Relaxed structures: In0.4375Ga0.5625Sb/In0.125Al0.875As0.375Sb0.625 on In0.125Al0.875Sb(001)

Each layer is strained to the substrate's lattice, and an alloy is one quasirandom cell.

Bulk In0.125Al0.875As0.375Sb0.625, strained in its (001) plane (14 Al, 6 As, 2 In and 10 Sb atoms), relaxed in r2SCAN+rVV10:
32
Lattice="8.7823 0 0 0 8.7823 0 0 0 11.6494" pbc="T T T"
Al 0.013 4.522 0.576
In 4.389 4.506 0.586
Al 0.112 8.667 0.686
In 4.284 8.684 0.693
Sb 2.112 4.419 2.205
Sb 6.677 4.428 2.195
As 2.093 8.741 2.196
Sb 6.671 8.748 2.199
Al 2.16 2.062 3.575
Al 2.164 6.706 3.621
Al 6.609 2.194 3.686
Al 6.604 6.589 3.742
Sb 0.034 2.161 5.2
Sb 4.348 2.16 5.153
Sb 0.036 6.617 5.205
Sb 4.346 6.619 5.163
Al 0.131 4.404 6.66
Al 4.257 4.402 6.651
Al 4.38 8.766 6.748
Al 0.011 8.764 6.756
Sb 6.595 4.411 8.042
As 6.6 8.74 8.042
As 2.186 4.424 8.071
As 2.184 8.757 8.054
Al 2.165 2.189 9.277
Al 6.626 2.064 9.366
Al 2.18 6.608 9.421
Al 6.612 6.697 9.501
Sb 4.367 2.167 10.723
As 4.368 6.634 10.678
As 0.036 6.631 10.837
Sb 0.036 2.168 10.879

A superlattice of the two layers (20 Al, 7 As, 14 Ga, 14 In and 41 Sb atoms), relaxed in r2SCAN:
96
Lattice="8.7823 0 0 0 8.7823 0 0 0 36.5985" pbc="T T T"
Ga 4.377 4.39 0.828
In 0.001 4.383 0.924
Ga 4.401 8.781 0.912
In 8.751 0.005 0.967
Sb 6.456 4.377 2.473
Sb 2.315 4.453 2.455
Sb 2.29 8.714 2.494
Sb 6.472 0.015 2.563
Ga 6.508 2.227 4.038
Ga 2.252 6.567 4.019
Ga 6.523 6.558 4
In 2.24 2.209 4.097
Sb 8.773 6.507 5.439
Sb 8.653 2.29 5.575
Sb 4.396 6.579 5.583
Sb 4.496 2.197 5.722
Ga 4.418 4.431 7.131
Ga 8.733 4.442 7.105
Ga 4.434 8.738 7.129
In 8.742 8.748 7.128
Sb 2.197 4.4 8.555
Sb 2.305 0.001 8.652
Sb 6.563 4.497 8.672
Sb 6.477 8.681 8.768
In 2.284 2.233 10.315
In 6.519 2.225 10.314
In 2.265 6.559 10.318
Ga 6.512 6.56 10.311
Sb 8.675 6.578 11.774
Sb 0.009 2.205 11.891
Sb 4.5 6.558 12.028
Sb 4.407 2.221 12.147
In 8.735 4.434 13.529
In 8.751 8.74 13.5
Ga 4.451 4.43 13.63
Ga 4.44 8.744 13.57
Sb 2.257 4.508 15.088
Sb 2.266 8.669 15.066
Sb 6.536 8.78 15.193
Sb 6.542 4.395 15.262
In 2.183 2.193 16.636
Ga 6.599 2.166 16.728
Ga 2.198 6.593 16.683
Ga 6.6 6.617 16.732
Sb 4.454 2.175 18.222
Sb 4.378 6.609 18.165
Sb 8.725 2.169 18.318
Sb 0.029 6.612 18.253
In 4.4 4.408 19.836
Al 8.779 4.402 19.778
Al 0.085 8.771 19.868
In 4.319 8.767 19.91
As 2.09 0.006 21.358
Sb 2.099 4.381 21.401
Sb 6.688 4.398 21.423
Sb 6.685 8.772 21.422
Al 2.156 2.059 22.792
Al 2.156 6.717 22.754
Al 6.614 2.191 22.922
Al 6.611 6.587 22.92
Sb 4.336 6.621 24.309
Sb 0.039 2.159 24.409
Sb 4.345 2.158 24.352
Sb 0.047 6.62 24.361
Al 0.137 4.415 25.823
Al 4.255 4.413 25.812
Al 0.015 8.753 25.925
Al 4.378 8.754 25.913
As 2.186 4.43 27.223
Sb 6.599 4.417 27.191
As 2.184 8.748 27.207
As 6.603 8.732 27.192
Al 2.161 2.187 28.405
Al 6.634 2.061 28.501
Al 2.177 6.606 28.56
Al 6.617 6.696 28.645
Sb 4.364 2.164 29.83
As 4.365 6.636 29.787
Sb 0.044 2.166 30.013
As 0.042 6.63 29.976
In 4.385 4.507 31.322
Al 0.019 4.522 31.354
In 4.27 8.683 31.44
Al 0.127 8.664 31.466
Sb 6.657 4.426 32.929
Sb 6.655 8.748 32.921
Sb 2.134 4.423 32.962
As 2.111 8.732 32.982
Al 2.19 2.077 34.324
Al 6.577 2.186 34.394
Al 2.192 6.688 34.404
Al 6.577 6.595 34.451
Sb 0.013 2.173 35.836
Sb 4.366 2.164 35.923
Sb -0.001 6.606 35.877
Sb 4.383 6.616 35.956
